Relaxed crystal structures

ZnBe2S3 (Fdd2), relaxed in r2SCAN+rVV10:
{"group": "Fdd2", "cell": {"a": 7.134, "b": 21.389, "c": 10.01}, "sites": [["Zn", "16b", 0.0017, 0.1696, 0], ["Be", "8a", 0, 0, 0.0004], ["Be", "8a", 0, 0, 0.4999], ["Be", "16b", 0.0008, 0.1655, 0.4992], ["S", "16b", 0.0017, 0.2576, 0.1332], ["S", "16b", 0.016, 0.4212, 0.6232], ["S", "16b", 0.0161, 0.0825, 0.6174]]}

(SF3)(BF4) (Pnma), relaxed in r2SCAN+rVV10:
{"group": "Pnma", "cell": {"a": 9.131, "b": 5.482, "c": 8.832}, "sites": [["S", "4c", 0.2746, 0.25, 0.1103], ["F", "4c", 0.2111, 0.25, 0.2699], ["F", "8d", 0.1796, 0.0411, 0.0492], ["B", "4c", 0.0163, 0.25, 0.6676], ["F", "4c", 0.8623, 0.25, 0.6618], ["F", "4c", 0.0734, 0.25, 0.5224], ["F", "8d", 0.0649, 0.0415, 0.7462]]}

(SF3)(BF4) (Pnma), relaxed in r2SCAN:
{"group": "Pnma", "cell": {"a": 9.316, "b": 5.675, "c": 9.073}, "sites": [["S", "4c", 0.2824, 0.25, 0.1155], ["F", "4c", 0.223, 0.25, 0.2722], ["F", "8d", 0.188, 0.0487, 0.0576], ["B", "4c", 0.0177, 0.25, 0.6605], ["F", "4c", 0.8668, 0.25, 0.6521], ["F", "4c", 0.0761, 0.25, 0.5203], ["F", "8d", 0.064, 0.0484, 0.7382]]}

(SF3)(BF4) (R3m), relaxed in r2SCAN+rVV10:
{"group": "R3m", "cell": {"a": 5.978, "c": 12.176}, "sites": [["S", "3a", 0, 0, 0], ["F", "9b", 0.1272, -0.1272, 0.0648], ["B", "3a", 0, 0, 0.6163], ["F", "3a", 0, 0, 0.729], ["F", "9b", 0.1274, -0.1274, 0.5746]]}

(SF3)(BF4) (P213), relaxed in r2SCAN+rVV10:
{"group": "P2_13", "cell": {"a": 8.768}, "sites": [["S", "4a", 0.0329, 0.0329, 0.0329], ["B", "4a", 0.729, 0.729, 0.729], ["F", "4a", 0.8191, 0.8191, 0.8191], ["F", "12b", 0.9184, 0.2075, 0.2134], ["F", "12b", 0.1047, 0.9176, -0.0771]]}
